Relaxed structures from a DFT study of interstitial F at the intrinsic stacking fault on (111) in Ru (Fm-3m)

They can include metastable forms, forms that only their symmetry keeps from distorting, and reference structures, such as a clean host or a free molecule. Many lattices were held, and may come from another functional. Learned potentials proposed many of the starting structures, and made any amorphous part.

A periodic cell with the fault and a point defect at one site (1 F and 132 Ru atoms), relaxed in r2SCAN:
133
Lattice="8.0307 -4.6366 0 0 9.2731 0 0 0 23.9451" pbc="T T T"
Ru 4.014 -2.318 0.033
Ru 6.694 -2.319 0.04
Ru 0.001 0 0.036
Ru 2.676 0 0.036
Ru 5.353 0 0.033
Ru 1.338 2.317 0.036
Ru 4.014 2.317 0.04
Ru 6.693 2.318 0.033
Ru 0 4.636 0.033
Ru 2.677 4.636 0.033
Ru 5.354 4.637 0.033
Ru 1.338 6.956 0.04
Ru 5.353 -3.092 2.213
Ru 1.338 -0.772 2.213
Ru 4.016 -0.774 2.205
Ru 6.692 -0.772 2.213
Ru 0 1.545 2.213
Ru 2.676 1.545 2.213
Ru 5.354 1.545 2.213
Ru 1.338 3.865 2.205
Ru 4.015 3.864 2.213
Ru 6.691 3.863 2.205
Ru -0.001 6.182 2.213
Ru 2.677 6.182 2.213
Ru 6.692 -3.859 4.395
Ru 5.323 -1.528 4.381
Ru 8.026 -1.548 4.395
Ru 1.338 0.773 4.409
Ru 4.015 0.777 4.395
Ru 6.692 0.773 4.414
Ru 2.681 3.089 4.395
Ru 5.385 3.109 4.381
Ru 1.338 5.373 4.381
Ru 4.015 5.409 4.414
Ru 0.004 7.725 4.395
Ru 2.673 7.725 4.395
Ru 6.664 -2.302 6.525
Ru 4.043 2.334 6.525
Ru 1.338 6.922 6.525
Ru 0.004 0.002 6.572
Ru 2.673 0.002 6.572
Ru 5.355 0.011 6.568
Ru 8.02 -0.005 6.568
Ru 1.338 2.313 6.572
Ru 6.701 2.311 6.568
Ru 2.687 4.632 6.568
Ru 5.352 4.647 6.568
Ru 4.006 6.948 6.568
Ru 7.749 -2.929 8.639
Ru 2.958 1.708 8.639
Ru 1.338 8.175 8.639
Ru 5.305 -3.05 8.809
Ru 3.991 -0.759 8.811
Ru 6.631 -0.751 8.809
Ru 5.403 1.587 8.809
Ru 1.338 3.836 8.811
Ru 4.076 3.885 8.809
Ru 6.716 3.877 8.811
Ru 0.011 6.119 8.809
Ru 2.665 6.119 8.809
F 1.338 0.773 9.327
Ru 6.702 -3.848 10.976
Ru 8.021 -1.562 10.976
Ru 5.341 -1.538 10.978
Ru 4.006 0.789 10.976
Ru 6.692 0.773 10.963
Ru 2.686 3.074 10.976
Ru 5.367 3.098 10.978
Ru 1.338 5.394 10.978
Ru 4.015 5.409 10.963
Ru 0.019 7.727 10.976
Ru 2.658 7.727 10.976
Ru 1.338 0.773 11.314
Ru 5.351 -3.087 13.084
Ru 4.016 -0.774 13.097
Ru 6.687 -0.773 13.084
Ru 5.356 1.549 13.084
Ru 1.338 3.865 13.097
Ru 4.02 3.864 13.084
Ru 6.691 3.863 13.097
Ru 0.002 6.178 13.084
Ru 2.675 6.178 13.084
Ru 7.982 -3.063 13.161
Ru 2.725 1.573 13.161
Ru 1.338 8.444 13.161
Ru 6.692 0.773 15.25
Ru 4.015 5.409 15.25
Ru 2.692 -1.544 15.263
Ru 5.349 -1.543 15.251
Ru 1.338 0.773 15.278
Ru 4.021 0.758 15.263
Ru 0.009 3.103 15.263
Ru 2.667 3.103 15.263
Ru 5.359 3.094 15.251
Ru 8.015 3.093 15.263
Ru 1.338 5.403 15.251
Ru 6.686 5.394 15.263
Ru 6.693 -2.319 17.458
Ru 0.001 0.001 17.459
Ru 2.675 0.001 17.459
Ru 5.362 -0.002 17.459
Ru 8.027 0.008 17.459
Ru 1.338 2.316 17.459
Ru 4.014 2.317 17.458
Ru 6.686 2.311 17.459
Ru 2.68 4.645 17.459
Ru 5.345 4.635 17.459
Ru 4.021 6.948 17.459
Ru 1.338 6.956 17.458
Ru 5.356 -3.091 19.621
Ru 8.03 -3.091 19.625
Ru 4.017 -0.774 19.622
Ru 6.693 -0.775 19.621
Ru 2.677 1.546 19.625
Ru 5.351 1.546 19.621
Ru 1.338 3.866 19.622
Ru 4.014 3.861 19.621
Ru 6.69 3.862 19.622
Ru 0.001 6.184 19.621
Ru 2.675 6.184 19.621
Ru 1.338 8.499 19.625
Ru 6.692 -3.864 21.806
Ru 2.677 -1.546 21.806
Ru 5.354 -1.546 21.806
Ru 1.338 0.773 21.797
Ru 4.015 0.772 21.806
Ru 6.692 0.773 21.803
Ru 0 3.091 21.806
Ru 2.677 3.091 21.806
Ru 5.353 3.09 21.806
Ru 1.338 5.41 21.806
Ru 4.015 5.409 21.803
Ru -0.001 7.727 21.806

A periodic cell with the fault and a point defect at one site (1 F and 132 Ru atoms), relaxed in r2SCAN:
133
Lattice="8.0307 -4.6366 0 0 9.2731 0 0 0 23.9451" pbc="T T T"
Ru 6.693 -2.319 0.035
Ru 0 0.002 0.039
Ru 2.677 0 0.038
Ru 5.354 0.002 0.039
Ru 1.337 2.318 0.039
Ru 4.017 2.318 0.039
Ru 6.692 2.318 0.035
Ru 0 4.637 0.031
Ru 2.677 4.637 0.035
Ru 5.354 4.637 0.031
Ru 1.34 6.954 0.039
Ru 4.014 6.954 0.039
Ru 5.354 -3.089 2.213
Ru 1.341 -0.771 2.214
Ru 4.012 -0.771 2.214
Ru 6.691 -0.774 2.213
Ru 0.002 1.544 2.209
Ru 2.677 1.542 2.214
Ru 5.352 1.544 2.209
Ru 1.34 3.863 2.213
Ru 4.014 3.863 2.213
Ru 6.694 3.863 2.213
Ru 0 6.184 2.213
Ru 2.677 6.184 2.209
Ru 5.356 -1.547 4.387
Ru 8.017 -1.535 4.391
Ru 1.333 0.776 4.4
Ru 4.02 0.776 4.4
Ru 6.708 0.779 4.391
Ru 2.677 3.093 4.387
Ru 5.367 3.101 4.391
Ru 8.029 3.09 4.387
Ru 1.336 5.393 4.391
Ru 4.018 5.393 4.391
Ru 6.677 5.416 4.391
Ru 2.677 7.722 4.4
Ru 2.677 0 6.541
Ru 8.02 -4.606 6.566
Ru 6.712 -2.33 6.561
Ru 5.365 0.03 6.566
Ru 1.307 2.312 6.566
Ru 4.047 2.312 6.566
Ru 6.672 2.307 6.561
Ru 0 4.637 6.555
Ru 5.354 4.637 6.555
Ru 2.677 4.66 6.561
Ru 1.359 6.93 6.566
Ru 3.994 6.93 6.566
Ru 4.243 -0.904 8.608
Ru 2.677 1.809 8.608
Ru 1.111 8.369 8.608
Ru 5.375 -3.102 8.818
Ru 6.713 -0.785 8.818
Ru 0.011 1.539 8.796
Ru 5.343 1.539 8.796
Ru 8.01 1.534 8.818
Ru 1.339 3.887 8.818
Ru 4.015 3.887 8.818
Ru 6.672 3.852 8.818
Ru 2.677 6.194 8.796
F 2.677 0 9.533
Ru 6.697 -3.86 10.979
Ru 5.34 -1.537 10.975
Ru 6.688 0.776 10.979
Ru -0.001 3.085 10.979
Ru 2.677 3.075 10.975
Ru 5.355 3.085 10.979
Ru 1.344 5.411 10.979
Ru 4.01 5.411 10.979
Ru 0.014 7.736 10.975
Ru 1.267 0.814 11.132
Ru 4.087 0.814 11.132
Ru 2.677 7.645 11.132
Ru 5.354 -3.092 13.096
Ru 8.008 -3.078 13.119
Ru 4.031 -0.782 13.136
Ru 6.693 -0.773 13.096
Ru 2.677 1.563 13.136
Ru 5.376 1.558 13.119
Ru 1.338 3.865 13.096
Ru 4.016 3.865 13.096
Ru 6.691 3.864 13.096
Ru -0.001 6.181 13.096
Ru 2.677 6.156 13.119
Ru 1.323 8.491 13.136
Ru 2.677 -1.535 15.271
Ru 5.361 -1.55 15.264
Ru 1.348 0.768 15.271
Ru 4.006 0.768 15.271
Ru 6.698 0.763 15.258
Ru 0.006 3.101 15.258
Ru 2.677 3.099 15.264
Ru 5.348 3.101 15.258
Ru 8.024 3.087 15.264
Ru 1.327 5.409 15.258
Ru 4.027 5.409 15.258
Ru 6.687 5.399 15.258
Ru 8.028 -4.636 17.463
Ru 6.696 -2.321 17.466
Ru 2.677 0 17.457
Ru 5.356 0.001 17.463
Ru 1.336 2.32 17.463
Ru 4.018 2.32 17.463
Ru 6.688 2.316 17.466
Ru 0 4.637 17.465
Ru 2.677 4.641 17.466
Ru 5.354 4.637 17.465
Ru 1.338 6.952 17.463
Ru 4.016 6.952 17.463
Ru 5.355 -3.09 19.624
Ru 1.338 -0.773 19.629
Ru 4.016 -0.773 19.629
Ru 6.692 -0.774 19.624
Ru 0.001 1.545 19.624
Ru 2.677 1.546 19.629
Ru 5.353 1.545 19.624
Ru 8.029 1.546 19.624
Ru 1.34 3.865 19.624
Ru 4.014 3.865 19.624
Ru 6.692 3.862 19.624
Ru 2.677 6.183 19.624
Ru 2.677 -1.545 21.804
Ru 5.354 -1.546 21.807
Ru 1.339 0.772 21.804
Ru 4.015 0.772 21.804
Ru 6.693 0.772 21.808
Ru 0.001 3.092 21.808
Ru 2.677 3.091 21.807
Ru 5.353 3.092 21.808
Ru 1.337 5.409 21.808
Ru 4.017 5.409 21.808
Ru 6.692 5.408 21.808
Ru 0 7.728 21.807

A periodic cell with the fault and a point defect at one site (1 F and 132 Ru atoms), relaxed in r2SCAN:
133
Lattice="8.0307 -4.6366 0 0 9.2731 0 0 0 23.9451" pbc="T T T"
Ru 6.691 -2.318 0.024
Ru 0 -0.001 0.017
Ru 2.677 0.001 0.024
Ru 5.354 -0.001 0.017
Ru 1.34 2.317 0.024
Ru 4.014 2.317 0.024
Ru 6.693 2.318 0.024
Ru -0.001 4.637 0.024
Ru 2.677 4.637 0.017
Ru 5.355 4.637 0.024
Ru 1.338 6.953 0.024
Ru 4.016 6.953 0.024
Ru 5.354 -3.091 2.216
Ru 1.342 -0.775 2.204
Ru 4.012 -0.775 2.204
Ru 6.666 -0.758 2.191
Ru 0 1.549 2.204
Ru 2.677 1.545 2.215
Ru 5.354 1.549 2.204
Ru 1.335 3.862 2.204
Ru 4.019 3.862 2.204
Ru 6.719 3.879 2.191
Ru 0 6.182 2.216
Ru 2.677 6.151 2.191
Ru 8.001 -1.528 4.343
Ru 5.384 3.108 4.343
Ru 2.677 7.692 4.343
Ru 6.692 -3.851 4.391
Ru 5.343 -1.552 4.391
Ru 1.343 0.775 4.396
Ru 4.011 0.775 4.396
Ru 6.692 0.785 4.391
Ru 2.677 3.086 4.396
Ru 1.327 5.402 4.391
Ru 4.027 5.402 4.391
Ru 0.011 7.721 4.391
Ru 2.677 -0.313 6.458
Ru 1.068 2.474 6.458
Ru 4.286 2.474 6.458
Ru 6.65 -2.282 6.59
Ru 0.025 0.014 6.594
Ru 5.329 0.014 6.594
Ru 7.978 0.019 6.59
Ru 6.735 2.354 6.59
Ru 2.677 4.608 6.594
Ru 5.407 4.655 6.59
Ru 1.348 6.9 6.59
Ru 4.006 6.9 6.59
F 2.677 1.545 7.188
Ru 5.354 -3.091 8.786
Ru 4.027 -0.767 8.806
Ru 6.67 -0.76 8.803
Ru -0.001 1.532 8.806
Ru 5.355 1.532 8.806
Ru 1.35 3.871 8.806
Ru 4.004 3.871 8.806
Ru 6.715 3.877 8.803
Ru 0 6.182 8.786
Ru 2.677 6.156 8.803
Ru 1.327 8.506 8.806
Ru 2.677 1.545 9.165
Ru 5.357 -1.547 10.973
Ru 8.024 -1.542 10.975
Ru 1.296 0.748 11.028
Ru 4.058 0.748 11.028
Ru 6.695 0.771 10.973
Ru 2.677 3.14 11.028
Ru 5.361 3.095 10.975
Ru 8.028 3.089 10.973
Ru 1.339 5.412 10.973
Ru 4.015 5.412 10.973
Ru 6.69 5.407 10.973
Ru 2.677 7.719 10.975
Ru 5.354 -3.091 13.085
Ru 8.021 -3.085 13.092
Ru 4.015 -0.785 13.092
Ru 6.691 -0.772 13.085
Ru 2.677 1.545 13.108
Ru 5.364 1.551 13.092
Ru 1.328 3.869 13.092
Ru 4.026 3.869 13.092
Ru 6.694 3.864 13.085
Ru 0 6.182 13.085
Ru 2.677 6.18 13.085
Ru 1.339 8.488 13.092
Ru 6.69 -3.863 15.241
Ru 5.354 -1.549 15.241
Ru 8.027 -1.543 15.249
Ru 1.339 0.772 15.242
Ru 4.015 0.772 15.242
Ru 6.695 0.774 15.241
Ru 2.677 3.091 15.242
Ru 5.358 3.093 15.249
Ru 1.336 5.411 15.241
Ru 4.018 5.411 15.241
Ru 0 7.724 15.241
Ru 2.677 7.722 15.249
Ru 4.015 -2.316 17.441
Ru 6.694 -2.319 17.441
Ru 2.677 0.001 17.442
Ru 5.356 -0.001 17.444
Ru 1.34 2.317 17.442
Ru 4.014 2.317 17.442
Ru 6.69 2.317 17.441
Ru 0.002 4.635 17.441
Ru 2.677 4.639 17.444
Ru 5.352 4.635 17.441
Ru 8.029 4.635 17.444
Ru 1.339 6.957 17.441
Ru 5.354 -3.091 19.611
Ru 1.338 -0.773 19.608
Ru 4.016 -0.773 19.608
Ru 6.693 -0.773 19.61
Ru 0 1.545 19.608
Ru 2.677 1.545 19.606
Ru 5.354 1.545 19.608
Ru 1.338 3.864 19.608
Ru 4.016 3.864 19.608
Ru 6.692 3.863 19.61
Ru 0 6.182 19.611
Ru 2.677 6.182 19.61
Ru 6.693 -3.864 21.79
Ru 2.677 -1.545 21.795
Ru 5.353 -1.545 21.79
Ru 1.339 0.773 21.791
Ru 4.015 0.773 21.791
Ru 6.692 0.773 21.79
Ru 0 3.091 21.795
Ru 2.677 3.09 21.791
Ru 5.354 3.091 21.795
Ru 1.339 5.408 21.79
Ru 4.015 5.408 21.79
Ru 0.001 7.728 21.79

A periodic cell with the fault and a point defect at one site (1 F and 132 Ru atoms), relaxed in r2SCAN:
133
Lattice="8.0307 -4.6366 0 0 9.2731 0 0 0 23.9451" pbc="T T T"
Ru 4.03 -2.326 0.038
Ru 6.69 -2.319 0.038
Ru 2.677 0.003 0.038
Ru 1.341 2.318 0.038
Ru 4.001 2.31 0.038
Ru 6.695 2.317 0.038
Ru 5.354 4.64 0.038
Ru 0 4.654 0.038
Ru 1.337 6.954 0.038
Ru 5.354 0 0.053
Ru 2.677 4.637 0.053
F 0 0 1.65
Ru 5.38 -3.105 2.223
Ru 4.06 -0.808 2.225
Ru 6.701 -0.717 2.225
Ru 2.652 1.531 2.223
Ru 5.302 1.526 2.225
Ru 3.972 3.829 2.225
Ru 1.33 3.92 2.225
Ru 0 6.212 2.223
Ru 2.73 6.162 2.225
Ru 1.612 -0.93 2.372
Ru 0 1.862 2.372
Ru 6.419 3.706 2.372
Ru 6.694 -3.864 4.443
Ru 5.364 -1.539 4.447
Ru 1.337 0.772 4.443
Ru 4.017 0.762 4.447
Ru 6.682 0.778 4.447
Ru 2.668 3.098 4.447
Ru 1.349 5.415 4.447
Ru 4.015 5.398 4.447
Ru 0 7.73 4.443
Ru 2.703 -1.56 4.494
Ru 0 3.121 4.494
Ru 5.329 3.077 4.494
Ru 4.042 -2.333 6.631
Ru 6.695 -2.316 6.617
Ru 0 0 6.604
Ru 2.678 -0.003 6.617
Ru 5.354 0 6.601
Ru 1.336 2.321 6.617
Ru 3.989 2.304 6.631
Ru 6.689 2.32 6.617
Ru 2.677 4.637 6.601
Ru 5.354 4.633 6.617
Ru 0 4.668 6.631
Ru 1.342 6.957 6.617
Ru 5.352 -3.089 8.825
Ru 1.338 -0.772 8.816
Ru 4.016 -0.774 8.817
Ru 6.694 -0.771 8.817
Ru 0 1.545 8.816
Ru 2.679 1.547 8.825
Ru 5.353 1.547 8.817
Ru 1.338 3.865 8.817
Ru 4.016 3.863 8.817
Ru 6.693 3.865 8.816
Ru 0 6.18 8.825
Ru 2.679 6.183 8.817
Ru 6.694 -3.864 10.971
Ru 2.676 -1.544 10.968
Ru 5.355 -1.544 10.973
Ru 1.337 0.772 10.971
Ru 4.016 0.772 10.973
Ru 6.691 0.774 10.973
Ru 0 3.09 10.968
Ru 2.676 3.093 10.973
Ru 5.355 3.092 10.968
Ru 1.34 5.41 10.973
Ru 4.015 5.408 10.973
Ru 0 7.73 10.971
Ru 5.355 -3.091 13.071
Ru 1.338 -0.772 13.071
Ru 4.016 -0.773 13.07
Ru 6.693 -0.772 13.07
Ru 0 1.546 13.071
Ru 2.677 1.546 13.071
Ru 5.354 1.546 13.07
Ru 1.339 3.865 13.07
Ru 4.016 3.864 13.07
Ru 6.693 3.864 13.071
Ru 0 6.183 13.071
Ru 2.678 6.183 13.07
Ru 6.692 -3.863 15.227
Ru 2.676 -1.544 15.222
Ru 5.352 -1.543 15.227
Ru 1.339 0.774 15.227
Ru 4.019 0.774 15.227
Ru 6.692 0.77 15.227
Ru 0 3.09 15.222
Ru 2.679 3.094 15.227
Ru 5.356 3.093 15.222
Ru 1.34 5.407 15.227
Ru 4.013 5.411 15.227
Ru 0 7.727 15.227
Ru 4.012 -2.316 17.425
Ru 6.692 -2.317 17.422
Ru 0 0 17.429
Ru 2.678 0.001 17.422
Ru 5.354 0 17.428
Ru 1.339 2.319 17.422
Ru 4.019 2.321 17.425
Ru 6.692 2.318 17.422
Ru 0 4.633 17.425
Ru 2.677 4.637 17.428
Ru 5.354 4.637 17.422
Ru 1.339 6.955 17.422
Ru 5.337 -3.081 19.569
Ru 1.341 -0.774 19.582
Ru 4.016 -0.767 19.601
Ru 6.688 -0.775 19.601
Ru 0 1.549 19.582
Ru 5.359 1.543 19.601
Ru 2.694 1.556 19.569
Ru 1.344 3.862 19.601
Ru 4.016 3.87 19.601
Ru 6.69 3.863 19.582
Ru 0 6.163 19.569
Ru 2.673 6.18 19.601
Ru 6.642 -3.834 21.743
Ru 1.389 0.802 21.743
Ru 0 7.67 21.743
Ru 2.687 -1.55 21.786
Ru 5.347 -1.557 21.79
Ru 4.009 0.785 21.79
Ru 6.706 0.773 21.79
Ru 0 3.102 21.786
Ru 2.684 3.08 21.79
Ru 5.345 3.086 21.786
Ru 1.325 5.41 21.79
Ru 4.023 5.422 21.79
Ru 0 0 23.607

A periodic cell with the fault and a point defect at one site (1 F and 132 Ru atoms), relaxed in r2SCAN:
133
Lattice="8.0307 -4.6366 0 0 9.2731 0 0 0 23.9451" pbc="T T T"
Ru 6.695 -2.32 0.037
Ru 4.013 2.317 0.037
Ru 1.339 6.958 0.037
Ru 4.019 -2.319 0.051
Ru 5.356 -0.003 0.051
Ru 6.689 2.318 0.051
Ru 0.002 4.64 0.051
Ru 2.676 4.64 0.051
Ru 5.352 4.634 0.051
F 1.339 0.773 1.146
Ru 5.353 -3.087 2.221
Ru 4.014 -0.772 2.235
Ru 6.689 -0.774 2.221
Ru 5.355 1.549 2.221
Ru 1.339 3.862 2.235
Ru 4.019 3.863 2.221
Ru 6.694 3.865 2.235
Ru 0.003 6.18 2.221
Ru 2.675 6.18 2.221
Ru 7.86 -2.992 2.39
Ru 2.848 1.644 2.39
Ru 1.339 8.303 2.39
Ru 2.697 -1.54 4.445
Ru 4.021 0.752 4.445
Ru 0.015 3.106 4.445
Ru 2.662 3.106 4.445
Ru 8.011 3.097 4.445
Ru 6.688 5.389 4.445
Ru 5.335 -1.534 4.454
Ru 1.339 0.773 4.457
Ru 6.693 0.773 4.451
Ru 5.373 3.102 4.454
Ru 1.339 5.387 4.454
Ru 4.016 5.409 4.451
Ru 6.69 -2.317 6.621
Ru 2.682 -0.003 6.614
Ru 5.366 -0.005 6.617
Ru 8.03 0.013 6.617
Ru 1.339 2.324 6.614
Ru 4.018 2.32 6.621
Ru 6.682 2.31 6.617
Ru 2.679 4.65 6.617
Ru 5.342 4.631 6.617
Ru 8.026 4.634 6.614
Ru 4.026 6.947 6.617
Ru 1.339 6.952 6.621
Ru 5.356 -3.089 8.815
Ru 1.339 -0.773 8.814
Ru 4.013 -0.771 8.817
Ru 6.692 -0.776 8.815
Ru 0 1.546 8.814
Ru 2.677 1.546 8.814
Ru 5.352 1.547 8.815
Ru 1.339 3.86 8.817
Ru 4.016 3.861 8.815
Ru 6.696 3.866 8.817
Ru 0.003 6.183 8.815
Ru 2.675 6.183 8.815
Ru 2.679 -1.545 10.969
Ru 5.353 -1.545 10.971
Ru 1.339 0.773 10.97
Ru 4.016 0.771 10.969
Ru 6.693 0.773 10.974
Ru 0.002 3.092 10.969
Ru 2.676 3.092 10.969
Ru 5.355 3.092 10.971
Ru 8.03 3.092 10.969
Ru 1.339 5.409 10.971
Ru 4.016 5.409 10.974
Ru 6.692 5.408 10.969
Ru 5.354 -3.091 13.071
Ru 1.339 -0.771 13.069
Ru 4.016 -0.773 13.071
Ru 6.693 -0.773 13.071
Ru 0.001 1.545 13.069
Ru 2.676 1.545 13.069
Ru 5.354 1.545 13.071
Ru 1.339 3.864 13.071
Ru 4.015 3.864 13.071
Ru 6.693 3.864 13.071
Ru 0 6.183 13.071
Ru 2.677 6.183 13.071
Ru 6.692 -3.862 15.227
Ru 5.352 -1.544 15.224
Ru 8.03 -1.546 15.227
Ru 1.339 0.773 15.23
Ru 4.016 0.774 15.227
Ru 6.693 0.773 15.223
Ru 2.679 3.091 15.227
Ru 5.356 3.092 15.224
Ru 1.339 5.407 15.224
Ru 4.016 5.409 15.223
Ru 0.001 7.727 15.227
Ru 2.676 7.727 15.227
Ru 4.016 -2.317 17.425
Ru 6.695 -2.32 17.423
Ru 0.002 0.001 17.425
Ru 2.676 0.001 17.425
Ru 5.353 -0.001 17.425
Ru 1.339 2.317 17.425
Ru 4.013 2.317 17.423
Ru 6.692 2.32 17.425
Ru 0.002 4.636 17.425
Ru 2.676 4.636 17.425
Ru 5.355 4.636 17.425
Ru 1.339 6.958 17.423
Ru 8.028 -3.089 19.592
Ru 4.016 -0.773 19.585
Ru 6.682 -0.764 19.588
Ru 2.681 1.548 19.592
Ru 8.029 1.532 19.588
Ru 5.367 1.551 19.588
Ru 1.339 3.865 19.585
Ru 4.026 3.872 19.588
Ru 6.692 3.864 19.585
Ru 2.679 6.169 19.588
Ru 5.342 6.187 19.588
Ru 1.339 8.497 19.592
Ru 6.686 -3.844 21.78
Ru 5.372 -1.556 21.768
Ru 8.011 -1.549 21.78
Ru 1.339 0.773 21.77
Ru 4.023 0.792 21.78
Ru 6.693 0.773 21.774
Ru 2.698 3.087 21.78
Ru 5.337 3.081 21.768
Ru 1.339 5.43 21.768
Ru 4.016 5.409 21.774
Ru 0.014 7.712 21.78
Ru 2.664 7.712 21.78
Ru 2.843 -0.096 23.827
Ru 1.339 2.51 23.827
Ru 7.865 4.541 23.827
